Relaxed surfaces of Sr2Pd5Sb3 (Ibam)

Miller indices refer to the conventional cell with roughly a = 11.2 Å, b = 12.4 Å, c = 6.6 Å. A slab's termination, or an adsorbate's site, needn't be the most stable one. Unless it was free, the lattice is the bulk crystal's, which may come from another functional.

A (101) slab (20 Pd, 12 Sb and 8 Sr atoms), relaxed in r2SCAN with the first 20 atoms held:
40
Lattice="8.8826 0 0 0.3561 8.8755 0 0 0 25.4531" pbc="T T F"
Sb 3.194 0.784 10.551
Pd 7.788 5.61 10.704
Sr 1.733 3.857 11.208
Pd 0.628 0.604 11.301
Pd 7.29 2.915 11.301
Sb 5.248 5.041 11.301
Pd 3.205 7.167 11.301
Sr 6.572 8.506 11.394
Pd 4.577 2.526 11.898
Sb 0.702 6.923 12.052
Sb 8.537 1.953 13.401
Pd 4.661 6.349 13.555
Sr 2.666 0.37 14.059
Pd 6.033 1.708 14.152
Sb 3.991 3.834 14.152
Sr 7.506 5.019 14.245
Pd 1.949 5.96 14.152
Pd 8.61 8.272 14.152
Pd 1.451 3.265 14.749
Sb 6.045 8.092 14.902
Sb 2.106 4.252 7.522
Sb 6.539 5.932 8.322
Pd 7.255 8.471 8.317
Sr 5.067 2.607 8.394
Pd 8.532 4.102 8.469
Sr 1.333 7.389 8.608
Pd 1.729 2.01 8.771
Pd 3.892 5.389 9.049
Pd 4.712 7.965 9.002
Sb 8.13 1.624 9.212
Sb 1.108 7.252 16.241
Pd 5.347 3.486 16.404
Pd 4.526 0.91 16.452
Pd 7.509 6.866 16.682
Sr 7.906 1.486 16.845
Pd 0.707 4.774 16.984
Pd 1.983 0.404 17.136
Sb 2.699 2.944 17.131
Sr 4.172 6.269 17.059
Sb 7.133 4.624 17.931

A (021) slab (50 Pd, 30 Sb and 20 Sr atoms), relaxed in r2SCAN with the first 20 atoms held:
100
Lattice="10.9305 0 0 0 18.168 0 0 0 24.7314" pbc="T T F"
Pd 9.343 8.17 12.227
Pd 7.053 17.254 12.227
Sr 2.554 3.529 12.335
Sb 9.637 3.574 12.286
Pd 0 5.858 12.271
Sr 2.911 12.613 12.335
Sb 6.759 12.658 12.286
Pd 5.465 14.942 12.271
Pd 0 1.229 12.366
Sb 5.465 1.229 12.366
Sr 2.911 8.013 12.397
Sb 6.759 7.968 12.446
Sb 0 10.313 12.366
Pd 5.465 10.313 12.366
Sr 2.554 17.097 12.397
Sb 9.637 17.052 12.446
Pd 7.053 3.372 12.505
Pd 5.465 5.684 12.46
Pd 9.343 12.456 12.505
Pd 0 14.768 12.46
Sb 6.429 2.987 7.484
Sb 9.967 12.071 7.484
Sb 6.732 7.904 7.567
Sb 9.664 16.988 7.567
Pd 8.929 3.498 7.938
Sb 0.071 5.107 7.869
Pd 7.467 12.582 7.938
Sb 5.394 14.191 7.869
Pd 10.603 1.237 8.005
Sr 2.989 3.153 8.008
Pd 9.333 7.254 8.047
Sr 2.867 7.712 8.012
Pd 5.793 10.321 8.005
Sr 2.476 12.237 8.008
Pd 7.063 16.338 8.047
Sr 2.599 16.796 8.012
Pd 5.706 5.485 8.083
Pd 10.69 14.569 8.083
Pd 5.645 0.639 8.308
Pd 10.751 9.723 8.308
Sb 1.231 1.032 10.035
Sr 8.253 1.13 9.996
Pd 5.471 3.079 10.008
Pd 10.913 3.358 9.973
Pd 1.709 5.646 9.973
Pd 5.563 7.74 10.013
Sb 4.234 10.116 10.035
Sr 8.143 10.214 9.996
Pd 10.925 12.163 10.008
Pd 5.483 12.442 9.973
Pd 3.756 14.73 9.973
Pd 10.833 16.824 10.013
Sr 8.019 5.522 10.14
Sb 0.001 7.704 10.118
Sr 8.377 14.606 10.14
Sb 5.465 16.788 10.118
Pd 3.789 0.854 10.24
Sb 4.279 5.419 10.219
Pd 1.676 9.938 10.24
Sb 1.186 14.503 10.219
Pd 3.789 1.604 14.492
Sb 1.186 6.123 14.512
Pd 1.676 10.688 14.492
Sb 4.279 15.207 14.512
Sb 5.465 3.838 14.614
Sr 8.377 6.019 14.591
Sb 0.001 12.922 14.614
Sr 8.019 15.103 14.591
Sr 8.253 1.327 14.735
Sb 1.231 1.426 14.696
Pd 10.833 3.801 14.719
Pd 10.925 8.463 14.724
Sr 8.143 10.411 14.735
Sb 4.234 10.51 14.696
Pd 5.563 12.885 14.719
Pd 5.471 17.547 14.724
Pd 3.756 5.896 14.758
Pd 5.483 8.184 14.759
Pd 1.709 14.98 14.758
Pd 10.913 17.268 14.759
Pd 5.645 1.818 16.424
Pd 10.751 10.902 16.424
Pd 10.69 6.057 16.648
Pd 5.706 15.141 16.648
Pd 10.603 1.221 16.727
Sr 2.599 3.829 16.719
Pd 7.063 4.288 16.684
Sr 2.476 8.388 16.724
Pd 5.793 10.305 16.727
Sr 2.867 12.913 16.719
Pd 9.333 13.372 16.684
Sr 2.989 17.472 16.724
Pd 7.467 8.044 16.794
Pd 8.929 17.128 16.794
Sb 5.394 6.435 16.862
Sb 0.071 15.519 16.862
Sb 9.664 3.637 17.165
Sb 9.967 8.555 17.247
Sb 6.732 12.721 17.165
Sb 6.429 17.639 17.247

A (110) slab (20 Pd, 12 Sb and 8 Sr atoms), relaxed in r2SCAN with the first 18 atoms held:
40
Lattice="6.6821 0 0 3.341 8.2303 0 0 0 31.7454" pbc="T T F"
Sb 6.682 2.091 11.913
Sr 6.682 5.352 12.646
Sb 3.341 0.373 13.847
Pd 3.341 4.647 13.79
Pd 1.671 2.397 13.915
Pd 5.012 2.397 13.915
Sr 3.341 7.716 14.746
Pd 6.682 6.664 15.582
Sb 5.012 4.601 15.873
Sb 8.353 4.601 15.873
Pd 6.682 2.538 16.164
Sr 3.341 1.486 17
Pd 5.012 6.805 17.83
Pd 8.353 6.805 17.83
Sb 6.682 0.599 17.898
Pd 3.341 4.556 17.956
Sr 6.682 3.85 19.099
Sb 6.682 7.112 19.832
Sb 2.585 3.939 8.177
Sr 6.112 0.575 8.827
Pd 2.259 1.492 9.085
Pd 4.599 5.159 9.536
Sb 6.268 7.251 9.574
Pd 6.959 3.516 9.741
Pd 8.472 5.905 9.728
Sr 3.441 2.899 11.307
Pd 8.118 8.079 11.622
Pd 1.785 0.139 11.71
Sb 3.443 6.274 11.687
Pd 1.556 0.833 20.036
Pd 5.246 1.123 20.124
Sb 3.239 2.928 20.058
Sr 3.241 6.304 20.438
Pd 4.892 3.297 22.018
Pd 6.405 5.686 22.004
Sb 7.096 1.952 22.172
Pd 2.083 4.044 22.209
Pd 4.423 7.71 22.66
Sr 3.911 0.397 22.918
Sb 4.097 5.263 23.568

A (011) slab (20 Pd, 12 Sb and 8 Sr atoms), relaxed in r2SCAN with the first 16 atoms held:
40
Lattice="8.8826 0 0 -2.1573 8.6167 0 0 0 27.022" pbc="T T F"
Sr 3.023 7.813 11.329
Sb 0.702 4.745 11.361
Sb 5.248 2.837 12.043
Pd -0.272 7.145 12.043
Sb 6.045 7.507 12.725
Sr 1.733 1.887 12.757
Pd 4.661 5.309 12.867
Pd 7.29 1.243 13.45
Pd 1.949 5.412 13.572
Pd 4.577 1.346 14.155
Sr 7.506 4.768 14.265
Sb 1.037 7.765 14.297
Sb 3.991 3.818 14.979
Pd -1.529 8.126 14.979
Sb -0.346 1.91 15.661
Sr 4.059 7.458 15.693
Sb 3.681 4.878 8.125
Sr 1.275 2.656 8.595
Pd 4.248 7.368 8.703
Sb 7.081 1.281 8.794
Pd 5.268 3.04 9.294
Pd 1.565 6.015 9.254
Sb 0.01 8.098 9.463
Sr 6.561 5.621 9.811
Pd 3.478 1.454 10.436
Pd 8.688 0.078 10.473
Pd 3.213 4.268 10.749
Pd 7.779 2.814 11.042
Pd 1.459 3.841 15.98
Pd 6.026 2.386 16.273
Pd 0.551 6.577 16.549
Pd 5.761 5.201 16.586
Sr 2.678 1.034 17.211
Sb 7.071 7.173 17.559
Pd 3.971 3.615 17.728
Pd 7.674 0.64 17.768
Sb 2.158 5.374 18.228
Pd 2.833 7.904 18.319
Sr -0.919 3.999 18.427
Sb 5.558 1.777 18.897
